Relaxed structures from a DFT study of the reaction PH2* → PH* + H* (decomposition of an adsorbed fragment; the group's H moves to a surface Si atom that is two bonds from its site, and its P atom bonds to a surface Si atom that is two bonds from its site) at the two atoms of one dimer (Si-PH2 and Ge-H) on otherwise clean Si(001)-2×1

They can include metastable forms and reference structures, such as a clean host or a free molecule. Learned potentials proposed many of the starting structures, and made any amorphous part.

A slab (GeH35PSi111), relaxed in r2SCAN+rVV10 with the first 64 atoms held:
148
Lattice="15.3748 0 0 0 15.3748 0 0 0 25" pbc="T T F"
H 1.922 0.789 6
H 5.766 0.789 6
H 9.609 0.789 6
H 13.453 0.789 6
H 1.922 3.055 6
H 5.766 3.055 6
H 9.609 3.055 6
H 13.453 3.055 6
H 1.922 4.633 6
H 5.766 4.633 6
H 9.609 4.633 6
H 13.453 4.633 6
H 1.922 6.899 6
H 5.766 6.899 6
H 9.609 6.899 6
H 13.453 6.899 6
H 1.922 8.476 6
H 5.766 8.476 6
H 9.609 8.476 6
H 13.453 8.476 6
H 1.922 10.742 6
H 5.766 10.742 6
H 9.609 10.742 6
H 13.453 10.742 6
H 1.922 12.32 6
H 5.766 12.32 6
H 9.609 12.32 6
H 13.453 12.32 6
H 1.922 14.586 6
H 5.766 14.586 6
H 9.609 14.586 6
H 13.453 14.586 6
Si 1.922 1.922 6.968
Si 5.766 1.922 6.968
Si 9.609 1.922 6.968
Si 13.453 1.922 6.968
Si 1.922 5.766 6.968
Si 5.766 5.766 6.968
Si 9.609 5.766 6.968
Si 13.453 5.766 6.968
Si 1.922 9.609 6.968
Si 5.766 9.609 6.968
Si 9.609 9.609 6.968
Si 13.453 9.609 6.968
Si 1.922 13.453 6.968
Si 5.766 13.453 6.968
Si 9.609 13.453 6.968
Si 13.453 13.453 6.968
Si 0 1.922 8.327
Si 3.844 1.922 8.327
Si 7.687 1.922 8.327
Si 11.531 1.922 8.327
Si 0 5.766 8.327
Si 3.844 5.766 8.327
Si 7.687 5.766 8.327
Si 11.531 5.766 8.327
Si 0 9.609 8.327
Si 3.844 9.609 8.327
Si 7.687 9.609 8.327
Si 11.531 9.609 8.327
Si 0 13.453 8.327
Si 3.844 13.453 8.327
Si 7.687 13.453 8.327
Si 11.531 13.453 8.327
Si 3.9 0.004 9.687
Si 7.658 0.004 9.698
Si 11.538 0.009 9.719
Si 15.339 0.002 9.691
Si 3.87 3.834 9.676
Si 7.651 3.838 9.683
Si 11.592 3.829 9.654
Si 15.337 3.841 9.671
Si 3.889 7.696 9.661
Si 7.666 7.693 9.674
Si 11.603 7.705 9.668
Si 15.357 7.69 9.685
Si 3.872 11.528 9.699
Si 7.635 11.527 9.698
Si 11.529 11.52 9.702
Si 15.311 11.53 9.679
Si 1.94 -0.001 10.94
Si 1.909 3.843 10.939
Si 9.644 3.798 10.897
Si 1.951 7.69 10.939
Si 9.646 7.741 10.907
Si 1.889 11.532 10.939
Si 9.578 0.026 11.032
Si 9.569 11.495 11
Si 5.746 3.814 11.122
Si 13.46 3.839 11.114
Si 5.765 7.71 11.095
Si 13.48 7.697 11.137
Si 13.425 11.526 11.135
Si 5.781 0.009 11.157
Si 13.449 0.005 11.15
Si 5.755 11.526 11.171
Si 9.746 5.765 12.072
Si 1.917 1.922 12.266
Si 1.95 5.766 12.264
Si 1.908 9.61 12.267
Si 9.557 13.432 12.303
Si 1.909 13.453 12.268
Si 9.545 1.982 12.372
Si 5.734 5.772 12.437
Si 9.555 9.57 12.358
Si 13.46 1.939 12.549
Si 13.506 5.757 12.51
Si 13.447 13.448 12.544
Si 5.776 1.928 12.592
Si 5.759 9.583 12.571
Si 13.438 9.612 12.558
Si 5.757 13.462 12.566
Si 7.874 5.763 13.377
Si 11.463 5.75 13.683
Si 3.729 1.809 13.8
Si 0.109 2.041 13.806
Si 11.44 1.992 13.825
Si 0.134 5.657 13.79
Si 3.77 5.875 13.799
Si 3.723 9.498 13.799
Si 11.399 9.612 13.807
Si 0.095 9.717 13.806
Si 0.094 13.344 13.804
Si 11.41 13.406 13.782
Si 7.771 13.491 13.838
Si 3.723 13.564 13.804
Si 7.737 9.488 13.92
Si 7.759 1.99 13.953
Si 0.974 0.002 14.537
Si 2.869 3.848 14.529
Si 0.996 7.691 14.533
Si 2.848 11.53 14.538
Si 10.485 0.018 14.572
Si 10.737 3.925 14.928
Si 8.352 4.129 14.954
Si 8.369 7.382 14.957
Ge 10.802 7.623 15.003
Si 8.364 11.506 14.971
Si 10.759 11.517 15.032
Si 8.28 0.019 15.186
Si 3.196 0.001 15.263
Si 0.646 3.854 15.263
Si 3.222 7.685 15.26
Si 0.623 11.531 15.262
H 6.409 5.766 16.219
H 11.355 7.55 16.433
H 11.307 11.542 16.418
P 7.783 5.762 16.617

A slab (GeH35PSi111), relaxed in r2SCAN+rVV10 with the first 64 atoms held:
148
Lattice="15.3748 0 0 0 15.3748 0 0 0 25" pbc="T T F"
H 1.922 0.789 6
H 5.766 0.789 6
H 9.609 0.789 6
H 13.453 0.789 6
H 1.922 3.055 6
H 5.766 3.055 6
H 9.609 3.055 6
H 13.453 3.055 6
H 1.922 4.633 6
H 5.766 4.633 6
H 9.609 4.633 6
H 13.453 4.633 6
H 1.922 6.899 6
H 5.766 6.899 6
H 9.609 6.899 6
H 13.453 6.899 6
H 1.922 8.476 6
H 5.766 8.476 6
H 9.609 8.476 6
H 13.453 8.476 6
H 1.922 10.742 6
H 5.766 10.742 6
H 9.609 10.742 6
H 13.453 10.742 6
H 1.922 12.32 6
H 5.766 12.32 6
H 9.609 12.32 6
H 13.453 12.32 6
H 1.922 14.586 6
H 5.766 14.586 6
H 9.609 14.586 6
H 13.453 14.586 6
Si 1.922 1.922 6.968
Si 5.766 1.922 6.968
Si 9.609 1.922 6.968
Si 13.453 1.922 6.968
Si 1.922 5.766 6.968
Si 5.766 5.766 6.968
Si 9.609 5.766 6.968
Si 13.453 5.766 6.968
Si 1.922 9.609 6.968
Si 5.766 9.609 6.968
Si 9.609 9.609 6.968
Si 13.453 9.609 6.968
Si 1.922 13.453 6.968
Si 5.766 13.453 6.968
Si 9.609 13.453 6.968
Si 13.453 13.453 6.968
Si 0 1.922 8.327
Si 3.844 1.922 8.327
Si 7.687 1.922 8.327
Si 11.531 1.922 8.327
Si 0 5.766 8.327
Si 3.844 5.766 8.327
Si 7.687 5.766 8.327
Si 11.531 5.766 8.327
Si 0 9.609 8.327
Si 3.844 9.609 8.327
Si 7.687 9.609 8.327
Si 11.531 9.609 8.327
Si 0 13.453 8.327
Si 3.844 13.453 8.327
Si 7.687 13.453 8.327
Si 11.531 13.453 8.327
Si 3.907 0.003 9.686
Si 7.683 0.012 9.712
Si 11.555 0.011 9.722
Si 3.86 3.835 9.67
Si 7.635 3.838 9.672
Si 11.582 3.825 9.657
Si 15.334 3.837 9.668
Si 3.888 7.697 9.663
Si 7.657 7.691 9.667
Si 11.601 7.705 9.668
Si 15.358 7.692 9.681
Si 3.868 11.527 9.7
Si 7.637 11.527 9.699
Si 11.53 11.522 9.707
Si 15.308 11.53 9.682
Si 15.343 15.373 9.693
Si 1.904 3.842 10.939
Si 9.619 3.808 10.887
Si 1.949 7.692 10.939
Si 9.634 7.769 10.893
Si 1.887 11.531 10.943
Si 1.946 15.368 10.938
Si 9.569 11.506 11.006
Si 9.615 0.032 11.057
Si 5.734 3.823 11.112
Si 13.455 3.824 11.111
Si 5.764 7.72 11.097
Si 13.483 7.709 11.131
Si 13.426 11.524 11.143
Si 5.794 -0.001 11.153
Si 5.754 11.516 11.165
Si 13.46 15.352 11.163
Si 9.707 5.784 12.038
Si 1.92 1.918 12.257
Si 1.943 5.767 12.261
Si 1.911 9.609 12.273
Si 9.622 13.439 12.328
Si 1.916 13.452 12.274
Si 9.564 2.02 12.403
Si 5.714 5.777 12.433
Si 9.572 9.576 12.365
Si 13.484 1.921 12.546
Si 13.527 5.754 12.477
Si 5.745 1.93 12.568
Si 5.78 9.585 12.587
Si 13.422 9.611 12.566
Si 13.425 13.427 12.581
Si 5.762 13.451 12.559
Si 7.852 5.786 13.374
Si 11.474 5.784 13.612
Si 3.718 1.806 13.803
Si 0.126 2.026 13.807
Si 0.133 5.656 13.79
Si 3.757 5.879 13.801
Si 3.732 9.497 13.798
Si 0.088 9.718 13.804
Si 11.394 9.685 13.824
Si 0.095 13.334 13.808
Si 7.784 13.363 13.814
Si 3.733 13.556 13.806
Si 11.499 1.837 13.879
Si 7.702 2.06 13.949
Si 7.77 9.519 13.935
Si 11.402 13.31 13.851
Si 2.861 3.849 14.527
Si 0.991 7.695 14.532
Si 2.854 11.525 14.542
Si 0.987 15.358 14.541
Si 8.605 0.014 14.625
Si 10.657 3.857 14.569
Si 8.393 7.397 14.945
Si 8.334 4.157 14.958
Ge 10.824 7.638 14.977
Si 10.844 15.296 15.016
Si 8.511 11.472 15.084
Si 0.64 3.848 15.261
Si 3.217 7.688 15.263
Si 0.63 11.524 15.264
Si 10.922 11.481 15.283
Si 3.211 15.368 15.269
H 6.487 5.757 16.311
H 11.368 7.485 16.407
H 7.842 11.557 16.417
P 7.878 5.787 16.64

A slab (GeH35PSi111), relaxed in r2SCAN+rVV10 with the first 64 atoms held:
148
Lattice="15.3748 0 0 0 15.3748 0 0 0 25" pbc="T T F"
H 1.922 0.789 6
H 5.766 0.789 6
H 9.609 0.789 6
H 13.453 0.789 6
H 1.922 3.055 6
H 5.766 3.055 6
H 9.609 3.055 6
H 13.453 3.055 6
H 1.922 4.633 6
H 5.766 4.633 6
H 9.609 4.633 6
H 13.453 4.633 6
H 1.922 6.899 6
H 5.766 6.899 6
H 9.609 6.899 6
H 13.453 6.899 6
H 1.922 8.476 6
H 5.766 8.476 6
H 9.609 8.476 6
H 13.453 8.476 6
H 1.922 10.742 6
H 5.766 10.742 6
H 9.609 10.742 6
H 13.453 10.742 6
H 1.922 12.32 6
H 5.766 12.32 6
H 9.609 12.32 6
H 13.453 12.32 6
H 1.922 14.586 6
H 5.766 14.586 6
H 9.609 14.586 6
H 13.453 14.586 6
Si 1.922 1.922 6.968
Si 5.766 1.922 6.968
Si 9.609 1.922 6.968
Si 13.453 1.922 6.968
Si 1.922 5.766 6.968
Si 5.766 5.766 6.968
Si 9.609 5.766 6.968
Si 13.453 5.766 6.968
Si 1.922 9.609 6.968
Si 5.766 9.609 6.968
Si 9.609 9.609 6.968
Si 13.453 9.609 6.968
Si 1.922 13.453 6.968
Si 5.766 13.453 6.968
Si 9.609 13.453 6.968
Si 13.453 13.453 6.968
Si 0 1.922 8.327
Si 3.844 1.922 8.327
Si 7.687 1.922 8.327
Si 11.531 1.922 8.327
Si 0 5.766 8.327
Si 3.844 5.766 8.327
Si 7.687 5.766 8.327
Si 11.531 5.766 8.327
Si 0 9.609 8.327
Si 3.844 9.609 8.327
Si 7.687 9.609 8.327
Si 11.531 9.609 8.327
Si 0 13.453 8.327
Si 3.844 13.453 8.327
Si 7.687 13.453 8.327
Si 11.531 13.453 8.327
Si 3.91 0 9.688
Si 7.684 0.013 9.715
Si 11.563 0.011 9.717
Si 3.857 3.835 9.669
Si 7.631 3.838 9.67
Si 11.584 3.826 9.656
Si 15.331 3.836 9.669
Si 3.892 7.697 9.664
Si 7.659 7.693 9.67
Si 11.606 7.704 9.663
Si 15.362 7.691 9.679
Si 3.865 11.527 9.699
Si 7.628 11.528 9.7
Si 11.516 11.526 9.713
Si 15.301 11.53 9.683
Si 15.348 15.373 9.69
Si 1.901 3.84 10.938
Si 9.618 3.818 10.879
Si 1.952 7.691 10.939
Si 9.642 7.782 10.887
Si 1.882 11.529 10.94
Si 1.948 15.366 10.938
Si 9.625 0.036 11.049
Si 9.551 11.526 11.017
Si 5.73 3.818 11.109
Si 13.453 3.819 11.115
Si 5.767 7.722 11.104
Si 13.486 7.703 11.124
Si 13.415 11.526 11.146
Si 5.746 11.515 11.169
Si 5.796 15.362 11.16
Si 13.467 15.353 11.155
Si 9.702 5.796 12.031
Si 1.918 1.916 12.258
Si 1.942 5.764 12.26
Si 1.909 9.609 12.273
Si 1.911 13.449 12.273
Si 9.588 13.464 12.347
Si 9.567 2.035 12.393
Si 5.711 5.772 12.429
Si 9.544 9.585 12.364
Si 13.474 1.911 12.549
Si 13.526 5.752 12.475
Si 5.743 1.922 12.561
Si 5.789 9.588 12.594
Si 13.428 9.604 12.56
Si 5.77 13.44 12.576
Si 13.422 13.434 12.579
Si 7.847 5.778 13.37
Si 11.467 5.762 13.603
Si 3.719 1.802 13.803
Si 0.12 2.021 13.804
Si 0.131 5.653 13.789
Si 3.757 5.873 13.799
Si 3.733 9.496 13.797
Si 11.389 9.61 13.805
Si 0.088 9.714 13.805
Si 0.09 13.333 13.809
Si 11.389 13.411 13.837
Si 3.729 13.549 13.804
Si 11.487 1.774 13.881
Si 7.707 2.023 13.923
Si 7.763 13.278 13.885
Si 7.773 9.584 13.951
Si 2.859 3.844 14.525
Si 10.66 3.811 14.533
Si 0.991 7.69 14.531
Si 2.847 11.52 14.543
Si 0.986 15.356 14.541
Si 8.611 15.328 14.602
Si 8.34 4.125 14.932
Si 8.353 7.408 14.936
Ge 10.783 7.598 14.979
Si 10.718 11.493 15.06
Si 10.855 15.301 15.162
Si 0.637 3.844 15.259
Si 3.217 7.685 15.259
Si 0.623 11.522 15.266
Si 8.293 11.462 15.341
Si 3.208 15.363 15.266
H 6.489 5.708 16.301
H 11.355 7.473 16.398
H 11.396 11.492 16.391
P 7.881 5.752 16.619

A slab (GeH35PSi111), relaxed in r2SCAN+rVV10 with the first 64 atoms held:
148
Lattice="15.3748 0 0 0 15.3748 0 0 0 25" pbc="T T F"
H 1.922 0.789 6
H 5.766 0.789 6
H 9.609 0.789 6
H 13.453 0.789 6
H 1.922 3.055 6
H 5.766 3.055 6
H 9.609 3.055 6
H 13.453 3.055 6
H 1.922 4.633 6
H 5.766 4.633 6
H 9.609 4.633 6
H 13.453 4.633 6
H 1.922 6.899 6
H 5.766 6.899 6
H 9.609 6.899 6
H 13.453 6.899 6
H 1.922 8.476 6
H 5.766 8.476 6
H 9.609 8.476 6
H 13.453 8.476 6
H 1.922 10.742 6
H 5.766 10.742 6
H 9.609 10.742 6
H 13.453 10.742 6
H 1.922 12.32 6
H 5.766 12.32 6
H 9.609 12.32 6
H 13.453 12.32 6
H 1.922 14.586 6
H 5.766 14.586 6
H 9.609 14.586 6
H 13.453 14.586 6
Si 1.922 1.922 6.968
Si 5.766 1.922 6.968
Si 9.609 1.922 6.968
Si 13.453 1.922 6.968
Si 1.922 5.766 6.968
Si 5.766 5.766 6.968
Si 9.609 5.766 6.968
Si 13.453 5.766 6.968
Si 1.922 9.609 6.968
Si 5.766 9.609 6.968
Si 9.609 9.609 6.968
Si 13.453 9.609 6.968
Si 1.922 13.453 6.968
Si 5.766 13.453 6.968
Si 9.609 13.453 6.968
Si 13.453 13.453 6.968
Si 0 1.922 8.327
Si 3.844 1.922 8.327
Si 7.687 1.922 8.327
Si 11.531 1.922 8.327
Si 0 5.766 8.327
Si 3.844 5.766 8.327
Si 7.687 5.766 8.327
Si 11.531 5.766 8.327
Si 0 9.609 8.327
Si 3.844 9.609 8.327
Si 7.687 9.609 8.327
Si 11.531 9.609 8.327
Si 0 13.453 8.327
Si 3.844 13.453 8.327
Si 7.687 13.453 8.327
Si 11.531 13.453 8.327
Si 15.341 -0.001 9.693
Si 3.867 3.848 9.697
Si 7.63 3.849 9.698
Si 15.306 3.843 9.684
Si 11.521 3.853 9.708
Si 3.899 7.678 9.668
Si 7.669 7.682 9.674
Si 11.614 7.672 9.662
Si 15.365 7.685 9.683
Si 3.857 11.539 9.674
Si 7.635 11.534 9.673
Si 11.579 11.549 9.661
Si 15.323 11.536 9.676
Si 3.905 15.372 9.69
Si 7.668 15.372 9.697
Si 11.56 15.364 9.711
Si 1.942 0.002 10.94
Si 1.887 3.843 10.941
Si 9.659 7.643 10.892
Si 1.957 7.685 10.941
Si 1.897 11.533 10.941
Si 9.615 11.576 10.89
Si 9.558 3.878 11.01
Si 9.603 15.347 11.008
Si 13.416 3.84 11.144
Si 5.777 7.659 11.111
Si 13.489 7.682 11.132
Si 13.446 11.547 11.128
Si 5.734 11.552 11.111
Si 5.748 3.855 11.168
Si 5.795 15.37 11.159
Si 13.458 15.368 11.161
Si 9.749 9.61 12.069
Si 1.915 1.922 12.27
Si 9.583 1.925 12.302
Si 1.917 5.764 12.269
Si 1.95 9.609 12.266
Si 9.581 13.403 12.35
Si 1.911 13.455 12.267
Si 9.543 5.821 12.353
Si 5.739 9.606 12.444
Si 13.455 5.765 12.549
Si 13.505 9.617 12.509
Si 5.76 1.922 12.565
Si 13.436 1.922 12.566
Si 5.779 5.783 12.593
Si 5.763 13.439 12.574
Si 13.425 13.445 12.578
Si 7.883 9.597 13.382
Si 11.459 9.64 13.679
Si 3.728 1.817 13.809
Si 11.404 1.819 13.829
Si 0.098 2.026 13.806
Si 7.776 2.019 13.84
Si 0.105 5.655 13.81
Si 11.423 5.812 13.8
Si 3.73 5.876 13.804
Si 3.771 9.503 13.801
Si 0.132 9.716 13.791
Si 0.097 13.34 13.805
Si 11.383 13.476 13.846
Si 3.725 13.566 13.799
Si 7.745 13.298 13.924
Si 7.768 5.819 13.95
Si 2.849 3.848 14.548
Si 1 7.685 14.536
Si 2.865 11.528 14.529
Si 0.984 15.37 14.539
Si 10.488 3.829 14.571
Si 8.667 15.356 14.598
Ge 10.781 7.778 15.011
Si 8.348 7.964 14.96
Si 8.431 11.209 14.958
Si 10.82 11.481 14.975
Si 8.281 3.875 15.25
Si 10.886 15.349 15.226
Si 3.207 0.001 15.266
Si 0.623 3.839 15.266
Si 3.226 7.691 15.261
Si 0.642 11.524 15.257
H 6.427 9.634 16.216
H 11.356 7.823 16.433
H 11.343 11.38 16.37
P 7.797 9.608 16.622

A slab (GeH35PSi111), relaxed in r2SCAN+rVV10 with the first 64 atoms held:
148
Lattice="15.3748 0 0 0 15.3748 0 0 0 25" pbc="T T F"
H 1.922 0.789 6
H 5.766 0.789 6
H 9.609 0.789 6
H 13.453 0.789 6
H 1.922 3.055 6
H 5.766 3.055 6
H 9.609 3.055 6
H 13.453 3.055 6
H 1.922 4.633 6
H 5.766 4.633 6
H 9.609 4.633 6
H 13.453 4.633 6
H 1.922 6.899 6
H 5.766 6.899 6
H 9.609 6.899 6
H 13.453 6.899 6
H 1.922 8.476 6
H 5.766 8.476 6
H 9.609 8.476 6
H 13.453 8.476 6
H 1.922 10.742 6
H 5.766 10.742 6
H 9.609 10.742 6
H 13.453 10.742 6
H 1.922 12.32 6
H 5.766 12.32 6
H 9.609 12.32 6
H 13.453 12.32 6
H 1.922 14.586 6
H 5.766 14.586 6
H 9.609 14.586 6
H 13.453 14.586 6
Si 1.922 1.922 6.968
Si 5.766 1.922 6.968
Si 9.609 1.922 6.968
Si 13.453 1.922 6.968
Si 1.922 5.766 6.968
Si 5.766 5.766 6.968
Si 9.609 5.766 6.968
Si 13.453 5.766 6.968
Si 1.922 9.609 6.968
Si 5.766 9.609 6.968
Si 9.609 9.609 6.968
Si 13.453 9.609 6.968
Si 1.922 13.453 6.968
Si 5.766 13.453 6.968
Si 9.609 13.453 6.968
Si 13.453 13.453 6.968
Si 0 1.922 8.327
Si 3.844 1.922 8.327
Si 7.687 1.922 8.327
Si 11.531 1.922 8.327
Si 0 5.766 8.327
Si 3.844 5.766 8.327
Si 7.687 5.766 8.327
Si 11.531 5.766 8.327
Si 0 9.609 8.327
Si 3.844 9.609 8.327
Si 7.687 9.609 8.327
Si 11.531 9.609 8.327
Si 0 13.453 8.327
Si 3.844 13.453 8.327
Si 7.687 13.453 8.327
Si 11.531 13.453 8.327
Si 15.342 -0.001 9.692
Si 3.868 3.847 9.697
Si 7.629 3.849 9.699
Si 15.306 3.843 9.682
Si 11.52 3.853 9.708
Si 3.897 7.678 9.667
Si 7.67 7.683 9.675
Si 11.613 7.672 9.663
Si 15.366 7.685 9.683
Si 3.855 11.54 9.673
Si 7.635 11.534 9.674
Si 11.578 11.548 9.662
Si 15.325 11.536 9.676
Si 3.905 15.372 9.69
Si 7.668 15.372 9.697
Si 11.56 15.365 9.71
Si 1.943 0.001 10.94
Si 1.887 3.842 10.939
Si 9.658 7.646 10.896
Si 1.957 7.685 10.942
Si 1.898 11.531 10.942
Si 9.615 11.575 10.894
Si 9.557 3.879 11.011
Si 9.603 15.347 11.009
Si 13.417 3.838 11.142
Si 5.775 7.658 11.108
Si 13.489 7.681 11.131
Si 13.447 11.547 11.127
Si 5.732 11.553 11.109
Si 5.748 3.855 11.169
Si 5.795 15.371 11.159
Si 13.459 15.368 11.159
Si 9.752 9.611 12.081
Si 1.912 1.921 12.269
Si 9.583 1.925 12.302
Si 1.916 5.763 12.268
Si 1.954 9.608 12.268
Si 1.912 13.454 12.267
Si 9.542 5.822 12.355
Si 5.733 9.606 12.439
Si 9.581 13.404 12.352
Si 13.458 5.762 12.546
Si 13.51 9.617 12.507
Si 5.76 1.922 12.567
Si 13.436 1.922 12.564
Si 5.777 5.783 12.593
Si 5.763 13.439 12.573
Si 13.428 13.446 12.576
Si 7.874 9.598 13.377
Si 11.468 9.639 13.684
Si 3.725 1.815 13.807
Si 11.405 1.818 13.828
Si 0.097 2.025 13.807
Si 7.777 2.021 13.842
Si 0.105 5.654 13.809
Si 11.428 5.808 13.797
Si 3.729 5.875 13.803
Si 3.774 9.502 13.806
Si 0.135 9.716 13.791
Si 0.099 13.339 13.806
Si 11.388 13.48 13.845
Si 3.725 13.564 13.799
Si 7.743 13.297 13.925
Si 7.765 5.824 13.951
Si 2.847 3.847 14.543
Si 1.001 7.684 14.532
Si 2.869 11.526 14.534
Si 0.983 15.369 14.539
Si 10.492 3.828 14.572
Si 8.668 15.356 14.595
Ge 10.794 7.775 15.012
Si 8.361 7.964 14.962
Si 8.446 11.212 14.959
Si 10.835 11.485 14.976
Si 10.888 15.35 15.228
Si 3.207 0 15.266
Si 0.622 3.839 15.266
Si 8.286 3.878 15.252
Si 3.225 7.689 15.262
Si 0.644 11.523 15.26
H 11.36 7.816 16.438
P 7.528 9.619 16.403
H 11.349 11.389 16.374
H 8.373 9.606 17.55
